Relaxed structures: Mg2Fe2Ge2N

Biaxial strain was applied to Mg2Fe2Ge2N in the (010) plane. Positive strain is tensile. Indices refer to the conventional cell of the ordered crystal (C2/m). The atoms and the rest of the lattice relaxed, so that the only stress is the imposed one.

Mg2Fe2Ge2N (C2/m), unstable to distortion according to a learned potential, relaxed in r2SCAN (VASP):
{"group": "C2/m", "cell": {"a": 10.403, "b": 3.731, "c": 6.479, "beta": 128.09}, "sites": [["Fe", "4i", 0.1934, 0, 0.0898], ["Ge", "4i", 0.1507, 0, 0.6897], ["Mg", "4i", 0.0618, 0.5, 0.2807], ["N", "2a", 0, 0, 0]]}

Mg2Fe2Ge2N (C2/m), +0.5% biaxial strain in the (010) plane, relaxed in r2SCAN (VASP):
{"group": "C2/m", "cell": {"a": 10.455, "b": 3.707, "c": 6.511, "beta": 128.1}, "sites": [["Fe", "4i", 0.1924, 0, 0.0878], ["Ge", "4i", 0.1501, 0, 0.6893], ["Mg", "4i", 0.0626, 0.5, 0.2797], ["N", "2a", 0, 0, 0]]}

Mg2Fe2Ge2N (C2/m), +0.5% biaxial strain in the (010) plane, relaxed in PBEsol (VASP):
{"group": "C2/m", "cell": {"a": 10.429, "b": 3.72, "c": 6.471, "beta": 128.11}, "sites": [["Fe", "4i", 0.1926, 0, 0.0891], ["Ge", "4i", 0.1505, 0, 0.6891], ["Mg", "4i", 0.0619, 0.5, 0.2805], ["N", "2a", 0, 0, 0]]}

Mg2Fe2Ge2N (C2/m), +1% biaxial strain in the (010) plane, relaxed in r2SCAN (VASP):
{"group": "C2/m", "cell": {"a": 10.507, "b": 3.679, "c": 6.543, "beta": 128.1}, "sites": [["Fe", "4i", 0.1913, 0, 0.0853], ["Ge", "4i", 0.1495, 0, 0.6887], ["Mg", "4i", 0.0632, 0.5, 0.2786], ["N", "2a", 0, 0, 0]]}

Mg2Fe2Ge2N (C2/m), +1% biaxial strain in the (010) plane, relaxed in PBEsol (VASP):
{"group": "C2/m", "cell": {"a": 10.481, "b": 3.69, "c": 6.503, "beta": 128.11}, "sites": [["Fe", "4i", 0.1915, 0, 0.0866], ["Ge", "4i", 0.1498, 0, 0.6885], ["Mg", "4i", 0.0628, 0.5, 0.2796], ["N", "2a", 0, 0, 0]]}

Mg2Fe2Ge2N (C2/m), +1.5% biaxial strain in the (010) plane, relaxed in r2SCAN (VASP):
{"group": "C2/m", "cell": {"a": 10.559, "b": 3.651, "c": 6.576, "beta": 128.1}, "sites": [["Fe", "4i", 0.1903, 0, 0.0828], ["Ge", "4i", 0.1489, 0, 0.688], ["Mg", "4i", 0.0636, 0.5, 0.2773], ["N", "2a", 0, 0, 0]]}

Mg2Fe2Ge2N (C2/m), +1.5% biaxial strain in the (010) plane, relaxed in PBEsol (VASP):
{"group": "C2/m", "cell": {"a": 10.533, "b": 3.661, "c": 6.535, "beta": 128.11}, "sites": [["Fe", "4i", 0.1904, 0, 0.0841], ["Ge", "4i", 0.1491, 0, 0.6878], ["Mg", "4i", 0.0633, 0.5, 0.2784], ["N", "2a", 0, 0, 0]]}

Mg2Fe2Ge2N (C2/m), +1.5% biaxial strain in the (010) plane, other dimensions held, relaxed in r2SCAN (VASP):
{"group": "C2/m", "cell": {"a": 10.559, "b": 3.732, "c": 6.576, "beta": 128.1}, "sites": [["Fe", "4i", 0.1911, 0, 0.0869], ["Ge", "4i", 0.1507, 0, 0.6921], ["Mg", "4i", 0.0626, 0.5, 0.2793], ["N", "2a", 0, 0, 0]]}

Mg2Fe2Ge2N (C2/m), +1.5% biaxial strain in the (010) plane, other dimensions held, relaxed in PBEsol (VASP):
{"group": "C2/m", "cell": {"a": 10.533, "b": 3.746, "c": 6.535, "beta": 128.11}, "sites": [["Fe", "4i", 0.1913, 0, 0.0884], ["Ge", "4i", 0.1512, 0, 0.692], ["Mg", "4i", 0.062, 0.5, 0.2803], ["N", "2a", 0, 0, 0]]}
